Relaxed surfaces of Zr8O3N2 (C2/m)

Miller indices refer to the conventional cell with roughly a = 10.6 Å, b = 6.5 Å, c = 5.7 Å, beta = 90.3°. A slab's termination, or an adsorbate's site, needn't be the most stable one. Unless it was free, the lattice is the bulk crystal's, which may come from another functional.

A (100) slab with H added as an adsorbate (1 H, 16 N, 24 O and 64 Zr atoms), relaxed in RPBE with the first 58 atoms held:
105
Lattice="11.425 0 0 0 13.0795 0 0 0 25.6109" pbc="T T F"
O 0.001 6.54 6.398
O 5.713 6.54 6.398
O 2.806 1.663 6.649
O 8.519 1.663 6.649
O 2.806 11.416 6.649
O 8.519 11.416 6.649
Zr 3.816 0 7.514
Zr 9.528 0 7.514
Zr 0.802 4.992 7.539
Zr 6.514 4.992 7.539
Zr 0.802 8.088 7.539
Zr 6.514 8.088 7.539
Zr 3.845 3.21 7.637
Zr 9.557 3.21 7.637
Zr 3.849 6.54 7.62
Zr 9.561 6.54 7.62
Zr 3.845 9.869 7.637
Zr 9.557 9.869 7.637
Zr 0.997 1.626 7.693
Zr 6.71 1.626 7.693
Zr 0.997 11.454 7.693
Zr 6.71 11.454 7.693
N 0.033 3.287 8.844
N 5.745 3.287 8.844
N 0.033 9.793 8.844
N 5.745 9.793 8.844
N 0.001 0 8.936
N 5.714 0 8.936
N 0.009 6.54 9.013
N 5.722 6.54 9.013
Zr 1.93 0 10.195
Zr 7.643 0 10.195
Zr 4.831 1.636 10.158
Zr 10.544 1.636 10.158
Zr 1.862 3.284 10.155
Zr 7.575 3.284 10.155
Zr 4.835 4.896 10.191
Zr 10.548 4.896 10.191
Zr 1.929 6.54 10.167
Zr 7.641 6.54 10.167
Zr 4.835 8.183 10.191
Zr 10.548 8.183 10.191
Zr 1.862 9.796 10.155
Zr 7.575 9.796 10.155
Zr 4.831 11.443 10.158
Zr 10.544 11.443 10.158
O 2.886 1.677 11.555
O 8.599 1.677 11.555
O 0.03 3.262 11.555
O 5.742 3.262 11.555
O 2.886 4.877 11.555
O 8.599 4.877 11.555
O 2.886 8.203 11.555
O 8.599 8.203 11.555
O 0.03 9.817 11.555
O 5.742 9.817 11.555
O 2.886 11.403 11.555
O 8.599 11.403 11.555
Zr 9.554 0.002 12.91
Zr 0.943 4.895 12.924
Zr 6.644 4.898 12.921
Zr 3.84 6.542 12.946
Zr 9.555 6.538 12.946
Zr 0.934 8.181 12.917
Zr 6.65 8.188 12.923
Zr 3.843 13.078 12.915
Zr 0.942 1.634 12.951
Zr 6.652 1.632 12.953
Zr 3.911 3.277 12.954
Zr 9.625 3.283 12.953
Zr 3.911 9.796 12.957
Zr 9.62 9.794 12.954
Zr 0.939 11.438 12.955
Zr 6.656 11.442 12.956
N 0.054 6.541 14.096
N 5.761 6.548 14.103
N 0.058 13.076 14.171
N 5.769 13.073 14.178
N 0.034 3.288 14.277
N 5.74 3.278 14.271
N 0.021 9.791 14.263
N 5.739 9.792 14.269
Zr 4.775 1.618 15.421
Zr 10.486 1.619 15.405
Zr 4.772 11.449 15.419
Zr 10.481 11.456 15.421
Zr 1.934 3.207 15.477
Zr 7.623 3.236 15.47
Zr 10.623 5.004 15.51
Zr 1.896 6.538 15.512
Zr 7.624 6.506 15.487
Zr 1.925 9.865 15.471
Zr 7.637 9.88 15.488
Zr 7.662 0.024 15.604
Zr 4.939 4.985 15.562
Zr 4.983 8.084 15.589
Zr 10.677 8.107 15.578
Zr 1.955 13.076 15.597
O 2.962 1.656 16.468
O 8.704 1.678 16.46
H 8.706 4.903 16.483
O 2.96 11.411 16.461
O 8.675 11.427 16.468
O 5.731 6.512 16.724
O 0.046 6.565 16.698

A (100) slab with H added as an adsorbate (1 H, 16 N, 24 O and 64 Zr atoms), relaxed in RPBE with the first 58 atoms held:
105
Lattice="11.425 0 0 0 13.0795 0 0 0 25.6109" pbc="T T F"
O 0.001 6.54 6.398
O 5.713 6.54 6.398
O 2.806 1.663 6.649
O 8.519 1.663 6.649
O 2.806 11.416 6.649
O 8.519 11.416 6.649
Zr 3.816 0 7.514
Zr 9.528 0 7.514
Zr 0.802 4.992 7.539
Zr 6.514 4.992 7.539
Zr 0.802 8.088 7.539
Zr 6.514 8.088 7.539
Zr 3.845 3.21 7.637
Zr 9.557 3.21 7.637
Zr 3.849 6.54 7.62
Zr 9.561 6.54 7.62
Zr 3.845 9.869 7.637
Zr 9.557 9.869 7.637
Zr 0.997 1.626 7.693
Zr 6.71 1.626 7.693
Zr 0.997 11.454 7.693
Zr 6.71 11.454 7.693
N 0.033 3.287 8.844
N 5.745 3.287 8.844
N 0.033 9.793 8.844
N 5.745 9.793 8.844
N 0.001 0 8.936
N 5.714 0 8.936
N 0.009 6.54 9.013
N 5.722 6.54 9.013
Zr 1.93 0 10.195
Zr 7.643 0 10.195
Zr 4.831 1.636 10.158
Zr 10.544 1.636 10.158
Zr 1.862 3.284 10.155
Zr 7.575 3.284 10.155
Zr 4.835 4.896 10.191
Zr 10.548 4.896 10.191
Zr 1.929 6.54 10.167
Zr 7.641 6.54 10.167
Zr 4.835 8.183 10.191
Zr 10.548 8.183 10.191
Zr 1.862 9.796 10.155
Zr 7.575 9.796 10.155
Zr 4.831 11.443 10.158
Zr 10.544 11.443 10.158
O 2.886 1.677 11.555
O 8.599 1.677 11.555
O 0.03 3.262 11.555
O 5.742 3.262 11.555
O 2.886 4.877 11.555
O 8.599 4.877 11.555
O 2.886 8.203 11.555
O 8.599 8.203 11.555
O 0.03 9.817 11.555
O 5.742 9.817 11.555
O 2.886 11.403 11.555
O 8.599 11.403 11.555
Zr 3.839 0.002 12.908
Zr 0.923 1.631 12.942
Zr 6.662 1.638 12.943
Zr 0.951 4.894 12.919
Zr 6.654 4.901 12.914
Zr 3.847 6.539 12.938
Zr 9.563 6.535 12.944
Zr 0.941 8.185 12.922
Zr 6.651 8.183 12.917
Zr 6.652 11.439 12.946
Zr 9.56 13.076 12.919
Zr 3.91 3.286 12.951
Zr 9.628 3.28 12.962
Zr 3.908 9.795 12.953
Zr 9.622 9.793 12.955
Zr 0.946 11.439 12.964
N 0.062 6.537 14.1
N 5.766 6.542 14.096
N 0.058 0.007 14.198
N 5.771 13.072 14.159
N 0.024 3.267 14.282
N 5.743 3.297 14.258
N 0.027 9.787 14.269
N 5.733 9.791 14.26
Zr 4.785 1.625 15.395
Zr 10.431 1.615 15.446
Zr 10.477 11.443 15.414
Zr 4.77 11.454 15.412
Zr 1.909 3.189 15.46
Zr 7.612 3.214 15.473
Zr 1.933 6.519 15.491
Zr 7.646 6.55 15.482
Zr 1.923 9.891 15.483
Zr 7.63 9.869 15.47
Zr 1.919 0.024 15.632
Zr 4.983 5.003 15.577
Zr 10.685 4.993 15.563
Zr 4.97 8.092 15.572
Zr 10.693 8.085 15.58
Zr 7.63 13.067 15.6
H 0.729 1.629 16.404
O 3.056 1.672 16.466
O 8.637 1.655 16.462
O 2.965 11.444 16.46
O 8.673 11.414 16.459
O 0.064 6.536 16.714
O 5.775 6.551 16.716

A (100) slab with N added as an adsorbate (17 N, 24 O and 64 Zr atoms), relaxed in RPBE with the first 58 atoms held:
105
Lattice="11.425 0 0 0 13.0795 0 0 0 25.6109" pbc="T T F"
O 0.001 6.54 6.398
O 5.713 6.54 6.398
O 2.806 1.663 6.649
O 8.519 1.663 6.649
O 2.806 11.416 6.649
O 8.519 11.416 6.649
Zr 3.816 0 7.514
Zr 9.528 0 7.514
Zr 0.802 4.992 7.539
Zr 6.514 4.992 7.539
Zr 0.802 8.088 7.539
Zr 6.514 8.088 7.539
Zr 3.845 3.21 7.637
Zr 9.557 3.21 7.637
Zr 3.849 6.54 7.62
Zr 9.561 6.54 7.62
Zr 3.845 9.869 7.637
Zr 9.557 9.869 7.637
Zr 0.997 1.626 7.693
Zr 6.71 1.626 7.693
Zr 0.997 11.454 7.693
Zr 6.71 11.454 7.693
N 0.033 3.287 8.844
N 5.745 3.287 8.844
N 0.033 9.793 8.844
N 5.745 9.793 8.844
N 0.001 0 8.936
N 5.714 0 8.936
N 0.009 6.54 9.013
N 5.722 6.54 9.013
Zr 1.93 0 10.195
Zr 7.643 0 10.195
Zr 4.831 1.636 10.158
Zr 10.544 1.636 10.158
Zr 1.862 3.284 10.155
Zr 7.575 3.284 10.155
Zr 4.835 4.896 10.191
Zr 10.548 4.896 10.191
Zr 1.929 6.54 10.167
Zr 7.641 6.54 10.167
Zr 4.835 8.183 10.191
Zr 10.548 8.183 10.191
Zr 1.862 9.796 10.155
Zr 7.575 9.796 10.155
Zr 4.831 11.443 10.158
Zr 10.544 11.443 10.158
O 2.886 1.677 11.555
O 8.599 1.677 11.555
O 0.03 3.262 11.555
O 5.742 3.262 11.555
O 2.886 4.877 11.555
O 8.599 4.877 11.555
O 2.886 8.203 11.555
O 8.599 8.203 11.555
O 0.03 9.817 11.555
O 5.742 9.817 11.555
O 2.886 11.403 11.555
O 8.599 11.403 11.555
Zr 9.576 6.534 12.847
Zr 3.833 0.001 12.91
Zr 6.64 1.64 12.95
Zr 9.618 3.264 12.94
Zr 0.932 4.879 12.93
Zr 6.664 4.907 12.938
Zr 3.848 6.546 12.94
Zr 0.916 8.171 12.891
Zr 6.672 8.173 12.936
Zr 3.921 9.784 12.941
Zr 6.643 11.443 12.947
Zr 9.558 13.071 12.917
Zr 0.943 1.631 12.952
Zr 3.907 3.294 12.956
Zr 9.621 9.794 12.96
Zr 0.946 11.436 12.963
N 5.779 6.539 14.108
N 5.759 0.004 14.171
N 0.026 6.566 14.199
N 0.066 13.078 14.178
N 0.04 3.267 14.262
N 5.726 3.296 14.265
N 0.064 9.768 14.288
N 5.721 9.793 14.258
Zr 4.767 1.628 15.425
Zr 10.507 1.637 15.413
Zr 10.502 11.448 15.404
Zr 4.765 11.46 15.42
Zr 1.918 3.203 15.537
Zr 7.62 3.169 15.467
Zr 10.579 4.971 15.478
Zr 1.934 6.511 15.501
Zr 4.968 8.104 15.538
Zr 7.607 9.922 15.484
Zr 1.941 0.002 15.621
Zr 7.662 0.006 15.579
Zr 4.968 4.98 15.576
Zr 10.697 8.079 15.596
Zr 7.635 6.55 15.69
Zr 1.886 9.868 15.666
O 2.969 1.653 16.491
O 8.681 1.666 16.458
O 9.517 6.52 16.531
N 1.134 8.115 16.541
O 2.984 11.447 16.522
O 8.683 11.423 16.46
O 5.733 6.543 16.737

A (100) slab with H added as an adsorbate (1 H, 16 N, 24 O and 64 Zr atoms), relaxed in RPBE with the first 58 atoms held:
105
Lattice="11.425 0 0 0 13.0795 0 0 0 25.6109" pbc="T T F"
O 0.001 6.54 6.398
O 5.713 6.54 6.398
O 2.806 1.663 6.649
O 8.519 1.663 6.649
O 2.806 11.416 6.649
O 8.519 11.416 6.649
Zr 3.816 0 7.514
Zr 9.528 0 7.514
Zr 0.802 4.992 7.539
Zr 6.514 4.992 7.539
Zr 0.802 8.088 7.539
Zr 6.514 8.088 7.539
Zr 3.845 3.21 7.637
Zr 9.557 3.21 7.637
Zr 3.849 6.54 7.62
Zr 9.561 6.54 7.62
Zr 3.845 9.869 7.637
Zr 9.557 9.869 7.637
Zr 0.997 1.626 7.693
Zr 6.71 1.626 7.693
Zr 0.997 11.454 7.693
Zr 6.71 11.454 7.693
N 0.033 3.287 8.844
N 5.745 3.287 8.844
N 0.033 9.793 8.844
N 5.745 9.793 8.844
N 0.001 0 8.936
N 5.714 0 8.936
N 0.009 6.54 9.013
N 5.722 6.54 9.013
Zr 1.93 0 10.195
Zr 7.643 0 10.195
Zr 4.831 1.636 10.158
Zr 10.544 1.636 10.158
Zr 1.862 3.284 10.155
Zr 7.575 3.284 10.155
Zr 4.835 4.896 10.191
Zr 10.548 4.896 10.191
Zr 1.929 6.54 10.167
Zr 7.641 6.54 10.167
Zr 4.835 8.183 10.191
Zr 10.548 8.183 10.191
Zr 1.862 9.796 10.155
Zr 7.575 9.796 10.155
Zr 4.831 11.443 10.158
Zr 10.544 11.443 10.158
O 2.886 1.677 11.555
O 8.599 1.677 11.555
O 0.03 3.262 11.555
O 5.742 3.262 11.555
O 2.886 4.877 11.555
O 8.599 4.877 11.555
O 2.886 8.203 11.555
O 8.599 8.203 11.555
O 0.03 9.817 11.555
O 5.742 9.817 11.555
O 2.886 11.403 11.555
O 8.599 11.403 11.555
Zr 9.558 0 12.922
Zr 6.641 1.636 12.949
Zr 0.927 4.884 12.931
Zr 6.669 4.904 12.936
Zr 3.858 6.537 12.928
Zr 9.586 6.542 12.854
Zr 0.928 8.188 12.906
Zr 6.672 8.178 12.946
Zr 9.624 9.812 12.945
Zr 3.835 13.076 12.914
Zr 0.944 1.633 12.956
Zr 3.907 3.294 12.961
Zr 9.622 3.273 12.954
Zr 3.909 9.785 12.96
Zr 0.947 11.441 12.964
Zr 6.642 11.442 12.95
N 5.796 6.536 14.112
N 0.043 6.552 14.183
N 0.061 13.077 14.186
N 5.758 13.077 14.174
N 0.04 3.277 14.281
N 5.731 3.294 14.26
N 0.056 9.794 14.276
N 5.73 9.778 14.268
Zr 4.767 1.626 15.422
Zr 10.507 1.639 15.416
Zr 2.018 6.523 15.355
Zr 10.531 8.103 15.44
Zr 4.772 11.442 15.422
Zr 10.507 11.442 15.418
Zr 1.928 3.22 15.527
Zr 7.617 3.166 15.463
Zr 10.613 5.016 15.508
Zr 7.606 9.922 15.498
Zr 1.949 0.001 15.615
Zr 7.665 0.006 15.576
Zr 4.969 4.974 15.575
Zr 4.966 8.082 15.575
Zr 1.928 9.86 15.556
Zr 7.647 6.519 15.702
H 0.981 8.114 16.35
O 2.967 1.651 16.484
O 8.685 1.668 16.459
O 2.966 11.419 16.483
O 8.684 11.42 16.466
O 9.517 6.519 16.557
O 5.745 6.528 16.749

A (100) slab with H added as an adsorbate (1 H, 16 N, 24 O and 64 Zr atoms), relaxed in RPBE with the first 58 atoms held:
105
Lattice="11.425 0 0 0 13.0795 0 0 0 25.6109" pbc="T T F"
O 0.001 6.54 6.398
O 5.713 6.54 6.398
O 2.806 1.663 6.649
O 8.519 1.663 6.649
O 2.806 11.416 6.649
O 8.519 11.416 6.649
Zr 3.816 0 7.514
Zr 9.528 0 7.514
Zr 0.802 4.992 7.539
Zr 6.514 4.992 7.539
Zr 0.802 8.088 7.539
Zr 6.514 8.088 7.539
Zr 3.845 3.21 7.637
Zr 9.557 3.21 7.637
Zr 3.849 6.54 7.62
Zr 9.561 6.54 7.62
Zr 3.845 9.869 7.637
Zr 9.557 9.869 7.637
Zr 0.997 1.626 7.693
Zr 6.71 1.626 7.693
Zr 0.997 11.454 7.693
Zr 6.71 11.454 7.693
N 0.033 3.287 8.844
N 5.745 3.287 8.844
N 0.033 9.793 8.844
N 5.745 9.793 8.844
N 0.001 0 8.936
N 5.714 0 8.936
N 0.009 6.54 9.013
N 5.722 6.54 9.013
Zr 1.93 0 10.195
Zr 7.643 0 10.195
Zr 4.831 1.636 10.158
Zr 10.544 1.636 10.158
Zr 1.862 3.284 10.155
Zr 7.575 3.284 10.155
Zr 4.835 4.896 10.191
Zr 10.548 4.896 10.191
Zr 1.929 6.54 10.167
Zr 7.641 6.54 10.167
Zr 4.835 8.183 10.191
Zr 10.548 8.183 10.191
Zr 1.862 9.796 10.155
Zr 7.575 9.796 10.155
Zr 4.831 11.443 10.158
Zr 10.544 11.443 10.158
O 2.886 1.677 11.555
O 8.599 1.677 11.555
O 0.03 3.262 11.555
O 5.742 3.262 11.555
O 2.886 4.877 11.555
O 8.599 4.877 11.555
O 2.886 8.203 11.555
O 8.599 8.203 11.555
O 0.03 9.817 11.555
O 5.742 9.817 11.555
O 2.886 11.403 11.555
O 8.599 11.403 11.555
Zr 3.837 0.002 12.908
Zr 6.645 1.636 12.948
Zr 0.918 4.893 12.924
Zr 6.674 4.905 12.941
Zr 3.845 6.539 12.949
Zr 9.577 6.541 12.851
Zr 0.925 8.195 12.934
Zr 6.663 8.174 12.935
Zr 9.56 13.077 12.923
Zr 0.944 1.631 12.953
Zr 3.912 3.295 12.957
Zr 9.626 3.264 12.952
Zr 3.908 9.787 12.961
Zr 9.624 9.808 12.955
Zr 0.948 11.442 12.959
Zr 6.641 11.439 12.952
N 5.796 6.541 14.113
N 0.02 6.546 14.169
N 0.058 13.072 14.186
N 5.761 13.076 14.171
N 0.044 3.271 14.277
N 5.742 3.298 14.278
N 0.041 9.799 14.277
N 5.727 9.786 14.26
Zr 4.768 1.622 15.407
Zr 10.507 1.628 15.422
Zr 1.968 6.495 15.404
Zr 10.506 11.435 15.421
Zr 4.764 11.453 15.429
Zr 1.903 3.247 15.507
Zr 7.629 3.16 15.472
Zr 4.926 5.005 15.511
Zr 10.582 4.998 15.499
Zr 10.612 8.074 15.519
Zr 1.92 9.881 15.538
Zr 7.617 9.912 15.471
Zr 1.941 0.028 15.615
Zr 4.978 8.118 15.585
Zr 7.662 13.075 15.579
Zr 7.641 6.548 15.699
O 2.996 1.679 16.475
O 8.684 1.658 16.468
H 3.016 4.919 16.464
O 2.965 11.437 16.49
O 8.683 11.41 16.463
O 9.53 6.539 16.562
O 5.755 6.579 16.734

A (101) slab with H added as an adsorbate (1 H, 8 N, 12 O and 32 Zr atoms), relaxed in RPBE with the first 26 atoms held:
53
Lattice="6.5398 0 0 0 12.0792 0 0 0 24.9317" pbc="T T F"
O 3.27 4.757 7.115
Zr 0 0.184 7.259
O 1.66 10.682 7.277
O 4.88 10.682 7.277
Zr 3.27 0.2 7.421
Zr 1.652 6.357 7.389
Zr 4.888 6.357 7.389
N 0 2.154 7.489
Zr 1.737 3.207 7.715
Zr 4.803 3.207 7.715
Zr 3.27 9.081 7.698
Zr 0 9.083 7.767
N 0 7.013 8.665
N 3.27 7.104 8.749
Zr 3.27 5.028 9.702
Zr 0 5.068 9.774
Zr 1.649 10.936 9.811
Zr 4.891 10.936 9.811
O 1.615 3.304 9.949
O 4.925 3.304 9.949
Zr 0 1.57 10.036
O 0 9.316 10.041
Zr 3.27 1.589 10.182
Zr 1.645 7.745 10.154
Zr 4.895 7.745 10.154
N 3.27 11.6 11.184
N 0 11.774 11.238
Zr 0 9.705 12.249
Zr 1.625 3.565 12.285
Zr 4.915 3.565 12.285
Zr 3.27 9.693 12.294
O 3.27 1.976 12.378
O 1.618 7.996 12.49
O 4.922 7.996 12.49
Zr 1.623 0.349 12.616
Zr 4.917 0.349 12.616
Zr 3.27 6.287 12.707
Zr 0 6.276 12.772
N 0 4.181 13.704
N 3.27 4.271 13.787
Zr 3.27 2.125 14.622
Zr 0 2.21 14.725
Zr 1.607 8.133 14.775
Zr 4.932 8.133 14.775
Zr 0 11.07 14.971
O 1.624 0.541 15.112
O 4.916 0.541 15.112
Zr 1.665 4.944 15.088
Zr 4.874 4.944 15.088
O 0 6.59 15.245
Zr 3.27 10.968 15.229
N 3.27 9.016 15.671
H 3.27 5.222 16.373

A (101) slab with H added as an adsorbate (1 H, 8 N, 12 O and 32 Zr atoms), relaxed in RPBE with the first 26 atoms held:
53
Lattice="6.5398 0 0 0 12.0792 0 0 0 24.9317" pbc="T T F"
O 3.27 4.757 7.115
Zr 0 0.184 7.259
O 1.66 10.682 7.277
O 4.88 10.682 7.277
Zr 3.27 0.2 7.421
Zr 1.652 6.357 7.389
Zr 4.888 6.357 7.389
N 0 2.154 7.489
Zr 1.737 3.207 7.715
Zr 4.803 3.207 7.715
Zr 3.27 9.081 7.698
Zr 0 9.083 7.767
N 0 7.013 8.665
N 3.27 7.104 8.749
Zr 3.27 5.028 9.702
Zr 0 5.068 9.774
Zr 1.649 10.936 9.811
Zr 4.891 10.936 9.811
O 1.615 3.304 9.949
O 4.925 3.304 9.949
Zr 0 1.57 10.036
O 0 9.316 10.041
Zr 3.27 1.589 10.182
Zr 1.645 7.745 10.154
Zr 4.895 7.745 10.154
N 3.27 11.6 11.184
N 0 11.775 11.246
Zr 0 9.711 12.248
Zr 1.62 3.554 12.273
Zr 4.92 3.554 12.273
O 3.27 1.975 12.38
Zr 3.27 9.72 12.394
O 1.648 7.985 12.477
O 4.891 7.985 12.477
Zr 1.622 0.365 12.619
Zr 4.917 0.365 12.619
Zr 3.27 6.228 12.668
Zr 0 6.267 12.734
N 0 4.19 13.699
N 3.27 4.289 13.724
Zr 3.27 2.233 14.638
Zr 0 2.21 14.716
Zr 1.531 8.095 14.708
Zr 5.009 8.095 14.708
N 3.27 9.164 14.876
Zr 0 11.094 15.021
Zr 1.639 4.934 15.07
Zr 4.901 4.934 15.07
O 1.594 0.614 15.161
O 4.946 0.614 15.161
Zr 3.27 11.134 15.155
O 0 6.522 15.297
H 3.27 4.012 16.174

A (101) slab with H added as an adsorbate (1 H, 8 N, 12 O and 32 Zr atoms), relaxed in RPBE with the first 26 atoms held:
53
Lattice="6.5398 0 0 0 12.0792 0 0 0 24.9317" pbc="T T F"
O 3.27 4.757 7.115
Zr 0 0.184 7.259
O 1.66 10.682 7.277
O 4.88 10.682 7.277
Zr 3.27 0.2 7.421
Zr 1.652 6.357 7.389
Zr 4.888 6.357 7.389
N 0 2.154 7.489
Zr 1.737 3.207 7.715
Zr 4.803 3.207 7.715
Zr 3.27 9.081 7.698
Zr 0 9.083 7.767
N 0 7.013 8.665
N 3.27 7.104 8.749
Zr 3.27 5.028 9.702
Zr 0 5.068 9.774
Zr 1.649 10.936 9.811
Zr 4.891 10.936 9.811
O 1.615 3.304 9.949
O 4.925 3.304 9.949
Zr 0 1.57 10.036
O 0 9.316 10.041
Zr 3.27 1.589 10.182
Zr 1.645 7.745 10.154
Zr 4.895 7.745 10.154
N 3.27 11.6 11.184
N 0 11.772 11.254
Zr 1.629 3.548 12.277
Zr 4.911 3.548 12.277
Zr 0 9.704 12.256
O 3.27 1.974 12.392
Zr 3.27 9.701 12.37
O 1.644 7.988 12.495
O 4.896 7.988 12.494
Zr 1.625 0.353 12.629
Zr 4.915 0.353 12.629
Zr 3.27 6.217 12.642
Zr 0 6.282 12.739
N 0 4.18 13.677
N 3.27 4.276 13.758
Zr 0 2.2 14.731
Zr 3.27 2.215 14.671
N 3.27 9.131 14.665
Zr 1.484 8.179 14.76
Zr 5.055 8.18 14.759
Zr 1.617 4.949 15.026
Zr 4.923 4.95 15.026
O 1.611 0.6 15.142
O 4.929 0.6 15.142
Zr 0 11.048 15.085
Zr 3.27 11.091 15.123
O 0.001 6.484 15.306
H 6.539 9.138 15.913

A (101) slab (8 N, 12 O and 32 Zr atoms), relaxed in RPBE with the first 26 atoms held:
52
Lattice="6.5398 0 0 0 12.0792 0 0 0 24.9317" pbc="T T F"
O 3.27 4.757 7.115
Zr 0 0.184 7.259
O 1.66 10.682 7.277
O 4.88 10.682 7.277
Zr 3.27 0.2 7.421
Zr 1.652 6.357 7.389
Zr 4.888 6.357 7.389
N 0 2.154 7.489
Zr 1.737 3.207 7.715
Zr 4.803 3.207 7.715
Zr 3.27 9.081 7.698
Zr 0 9.083 7.767
N 0 7.013 8.665
N 3.27 7.104 8.749
Zr 3.27 5.028 9.702
Zr 0 5.068 9.774
Zr 1.649 10.936 9.811
Zr 4.891 10.936 9.811
O 1.615 3.304 9.949
O 4.925 3.304 9.949
Zr 0 1.57 10.036
O 0 9.316 10.041
Zr 3.27 1.589 10.182
Zr 1.645 7.745 10.154
Zr 4.895 7.745 10.154
N 3.27 11.6 11.184
N 0 11.774 11.245
Zr 1.628 3.556 12.279
Zr 4.911 3.556 12.279
Zr 0 9.703 12.253
Zr 3.27 9.709 12.315
O 3.27 1.97 12.399
O 1.644 8.005 12.501
O 4.896 8.005 12.501
Zr 1.621 0.345 12.621
Zr 4.919 0.345 12.621
Zr 0 6.287 12.747
Zr 3.27 6.27 12.692
N 0 4.195 13.684
N 3.27 4.285 13.772
Zr 0 2.206 14.719
Zr 3.27 2.188 14.657
Zr 1.583 8.108 14.769
Zr 4.956 8.108 14.769
Zr 1.615 4.931 15.042
Zr 4.925 4.931 15.042
Zr 0 11.08 14.991
O 1.62 0.57 15.127
O 4.92 0.57 15.127
Zr 3.27 11.03 15.216
O 0 6.567 15.284
N 3.27 9.054 15.491

A (101) slab with N added as an adsorbate (9 N, 12 O and 32 Zr atoms), relaxed in RPBE with the first 26 atoms held:
53
Lattice="6.5398 0 0 0 12.0792 0 0 0 24.9317" pbc="T T F"
O 3.27 4.757 7.115
Zr 0 0.184 7.259
O 1.66 10.682 7.277
O 4.88 10.682 7.277
Zr 3.27 0.2 7.421
Zr 1.652 6.357 7.389
Zr 4.888 6.357 7.389
N 0 2.154 7.489
Zr 1.737 3.207 7.715
Zr 4.803 3.207 7.715
Zr 3.27 9.081 7.698
Zr 0 9.083 7.767
N 0 7.013 8.665
N 3.27 7.104 8.749
Zr 3.27 5.028 9.702
Zr 0 5.068 9.774
Zr 1.649 10.936 9.811
Zr 4.891 10.936 9.811
O 1.615 3.304 9.949
O 4.925 3.304 9.949
Zr 0 1.57 10.036
O 0 9.316 10.041
Zr 3.27 1.589 10.182
Zr 1.645 7.745 10.154
Zr 4.895 7.745 10.154
N 3.27 11.6 11.184
N 0 11.771 11.252
Zr 1.621 3.548 12.27
Zr 4.919 3.548 12.27
Zr 0 9.722 12.259
O 3.27 1.977 12.374
Zr 3.27 9.741 12.385
O 1.649 7.974 12.506
O 4.891 7.974 12.506
Zr 1.615 0.378 12.627
Zr 4.925 0.378 12.627
Zr 3.27 6.236 12.697
Zr 0 6.259 12.76
N 0 4.169 13.704
N 3.27 4.207 13.727
N 3.27 9.339 14.606
Zr 0 2.218 14.731
Zr 3.27 2.222 14.654
Zr 1.631 8.042 14.738
Zr 4.909 8.042 14.738
Zr 1.665 5.002 15.036
Zr 4.874 5.002 15.036
Zr 0 11.131 15.023
O 1.609 0.626 15.161
O 4.931 0.626 15.161
N 3.27 6.56 15.223
Zr 3.27 11.189 15.19
O 0 6.552 15.276

A (101) slab with N added as an adsorbate (9 N, 12 O and 32 Zr atoms), relaxed in RPBE with the first 26 atoms held:
53
Lattice="6.5398 0 0 0 12.0792 0 0 0 24.9317" pbc="T T F"
O 3.27 4.757 7.115
Zr 0 0.184 7.259
O 1.66 10.682 7.277
O 4.88 10.682 7.277
Zr 3.27 0.2 7.421
Zr 1.652 6.357 7.389
Zr 4.888 6.357 7.389
N 0 2.154 7.489
Zr 1.737 3.207 7.715
Zr 4.803 3.207 7.715
Zr 3.27 9.081 7.698
Zr 0 9.083 7.767
N 0 7.013 8.665
N 3.27 7.104 8.749
Zr 3.27 5.028 9.702
Zr 0 5.068 9.774
Zr 1.649 10.936 9.811
Zr 4.891 10.936 9.811
O 1.615 3.304 9.949
O 4.925 3.304 9.949
Zr 0 1.57 10.036
O 0 9.316 10.041
Zr 3.27 1.589 10.182
Zr 1.645 7.745 10.154
Zr 4.895 7.745 10.154
N 3.27 11.6 11.184
N 6.539 11.771 11.26
Zr 1.626 3.557 12.272
Zr 4.915 3.558 12.271
Zr 0 9.697 12.267
O 3.269 1.989 12.375
Zr 3.269 9.704 12.383
O 1.668 7.973 12.482
O 4.873 7.973 12.481
Zr 1.63 0.362 12.619
Zr 4.908 0.364 12.619
Zr 3.271 6.236 12.648
Zr 0.002 6.295 12.728
N 0 4.183 13.665
N 3.271 4.291 13.74
Zr 3.27 2.249 14.667
Zr 6.538 2.227 14.744
Zr 1.473 8.195 14.818
Zr 5.068 8.187 14.815
N 3.273 9.207 14.771
Zr 1.618 4.95 15.017
Zr 4.925 4.954 15.017
Zr 3.268 11.192 15.08
O 1.635 0.663 15.198
O 4.903 0.662 15.194
O 0.005 6.454 15.236
Zr 6.537 11.09 15.2
N 6.535 9.256 15.964

A (101) slab (8 N, 12 O and 32 Zr atoms), relaxed in RPBE with the first 26 atoms held:
52
Lattice="6.5398 0 0 0 12.0792 0 0 0 24.9317" pbc="T T F"
O 3.27 4.757 7.115
Zr 0 0.184 7.259
O 1.66 10.682 7.277
O 4.88 10.682 7.277
Zr 3.27 0.2 7.421
Zr 1.652 6.357 7.389
Zr 4.888 6.357 7.389
N 0 2.154 7.489
Zr 1.737 3.207 7.715
Zr 4.803 3.207 7.715
Zr 3.27 9.081 7.698
Zr 0 9.083 7.767
N 0 7.013 8.665
N 3.27 7.104 8.749
Zr 3.27 5.028 9.702
Zr 0 5.068 9.774
Zr 1.649 10.936 9.811
Zr 4.891 10.936 9.811
O 1.615 3.304 9.949
O 4.925 3.304 9.949
Zr 0 1.57 10.036
O 0 9.316 10.041
Zr 3.27 1.589 10.182
Zr 1.645 7.745 10.154
Zr 4.895 7.745 10.154
N 3.27 11.6 11.184
N 0 11.775 11.249
Zr 0 9.707 12.249
Zr 1.626 3.552 12.278
Zr 4.914 3.552 12.279
O 3.27 1.982 12.389
Zr 3.27 9.723 12.394
O 1.655 7.991 12.482
O 4.884 7.991 12.482
Zr 1.621 0.359 12.621
Zr 4.919 0.359 12.621
Zr 3.27 6.226 12.656
Zr 0 6.268 12.732
N 0 4.192 13.683
N 3.27 4.284 13.769
Zr 0 2.215 14.731
Zr 3.27 2.213 14.664
Zr 1.53 8.089 14.716
Zr 5.009 8.089 14.716
N 3.27 9.145 14.924
Zr 1.617 4.939 15.044
Zr 4.923 4.939 15.044
Zr 0 11.096 15.013
O 1.608 0.612 15.156
O 4.932 0.613 15.156
Zr 3.27 11.112 15.169
O 0 6.537 15.322
